Relaxed surfaces of Fe4NiPd3 (I4/mmm)

Miller indices refer to the conventional cell with roughly a = 5.3 Å, c = 7.4 Å. A slab's termination, or an adsorbate's site, needn't be the most stable one. Unless it was free, the lattice is the bulk crystal's, which may come from another functional.

A (101) slab (12 Fe, 3 Ni and 9 Pd atoms, net moment 42.5 μB), relaxed in r2SCAN with the first 8 atoms held:
24
Lattice="5.3105 0 0 2.6553 4.5732 0 0 0 25.0894" pbc="T T F"
Fe 1.328 0.693 11.464
Fe 3.983 0.693 11.464
Pd 2.655 2.98 11.464
Ni 5.311 2.98 11.464
Pd 2.655 1.438 13.626
Pd 5.311 1.438 13.626
Fe 3.983 3.725 13.626
Fe 6.638 3.725 13.626
Fe 4.031 4.253 7.025
Fe 6.59 4.253 7.025
Pd 5.311 1.943 7.215
Ni 2.655 2.038 7.383
Pd 2.655 4.442 9.182
Pd 5.311 4.481 9.251
Fe 1.298 2.175 9.422
Fe 4.012 2.175 9.422
Fe 1.322 2.177 15.826
Fe 3.988 2.177 15.826
Pd 5.311 4.445 15.773
Ni 2.655 4.467 15.766
Fe 1.298 0.667 17.807
Fe 4.013 0.667 17.807
Pd 2.655 2.946 17.934
Pd 5.311 2.924 18.008

A (110) slab (12 Fe, 3 Ni and 9 Pd atoms, net moment 43.2 μB), relaxed in r2SCAN with the first 8 atoms held:
24
Lattice="5.2882 0 0 -0.0448 5.288 0 0 0 23.6678" pbc="T T F"
Fe 1.311 1.322 10.895
Pd 3.955 1.322 10.895
Pd 1.288 3.966 10.895
Fe 3.933 3.966 10.895
Ni 0 0 12.773
Fe 2.644 0 12.773
Fe -0.022 2.644 12.773
Pd 2.622 2.644 12.773
Pd 3.922 1.354 7.116
Pd 1.321 3.934 7.116
Fe 1.374 1.385 7.332
Fe 3.87 3.903 7.332
Pd 0 0 8.986
Fe 2.644 0 9.012
Fe -0.022 2.644 9.012
Ni 2.622 2.644 9.028
Pd 3.982 1.295 14.645
Pd 1.261 3.993 14.645
Fe 1.3 1.311 14.67
Fe 3.944 3.977 14.67
Ni 2.622 2.644 16.309
Fe 2.644 0 16.456
Fe -0.022 2.644 16.456
Pd 0 0 16.638

A (100) slab (16 Fe, 4 Ni and 12 Pd atoms, net moment 57.5 μB), relaxed in r2SCAN with the first 16 atoms held:
32
Lattice="5.3105 0 0 0 7.4469 0 0 0 23.5734" pbc="T T F"
Pd 0 0 9.795
Pd 2.655 0 9.795
Pd 0 3.723 9.795
Ni 2.655 3.723 9.795
Fe 1.328 1.862 11.123
Fe 3.983 1.862 11.123
Fe 1.328 5.585 11.123
Fe 3.983 5.585 11.123
Ni 0 0 12.451
Pd 2.655 0 12.451
Pd 0 3.723 12.451
Pd 2.655 3.723 12.451
Fe 1.328 1.862 13.778
Fe 3.983 1.862 13.778
Fe 1.328 5.585 13.778
Fe 3.983 5.585 13.778
Pd 2.655 0 7.133
Pd 0 3.723 7.12
Pd 2.655 3.723 7.205
Ni 0 0 7.318
Fe 1.327 1.872 8.456
Fe 3.983 1.872 8.456
Fe 1.327 5.575 8.456
Fe 3.983 5.575 8.456
Pd 0 3.723 15.141
Ni 2.655 3.723 15.1
Pd 0 0 15.174
Pd 2.655 0 15.207
Fe 1.367 1.939 16.22
Fe 3.943 1.939 16.22
Fe 1.367 5.508 16.22
Fe 3.943 5.508 16.22

A (112) slab (16 Fe, 4 Ni and 12 Pd atoms, net moment 57.3 μB), relaxed in r2SCAN with the first 16 atoms held:
32
Lattice="5.2882 0 0 0 7.5102 0 0 0 23.534" pbc="T T F"
Pd 1.378 1.878 9.784
Fe 4.022 1.878 9.784
Pd 1.378 5.633 9.784
Fe 4.022 5.633 9.784
Fe 0.067 0 11.106
Pd 2.711 0 11.106
Fe 0.067 3.755 11.106
Ni 2.711 3.755 11.106
Fe 1.4 1.878 12.428
Pd 4.045 1.878 12.428
Fe 1.4 5.633 12.428
Pd 4.045 5.633 12.428
Ni 0.09 0 13.75
Fe 2.734 0 13.75
Pd 0.09 3.755 13.75
Fe 2.734 3.755 13.75
Pd 3.927 1.764 7.188
Pd 3.927 5.747 7.188
Fe 1.312 1.675 7.284
Fe 1.312 5.835 7.284
Pd 0.124 3.755 8.292
Ni 0.004 0 8.524
Fe 2.678 0 8.485
Fe 2.786 3.755 8.477
Fe 4.046 1.84 15.061
Pd 1.403 1.877 15.145
Pd 1.403 5.633 15.145
Fe 4.046 5.67 15.061
Ni 2.886 3.755 16.098
Fe 0.1 0 16.173
Fe 0.024 3.755 16.261
Pd 2.858 0 16.408
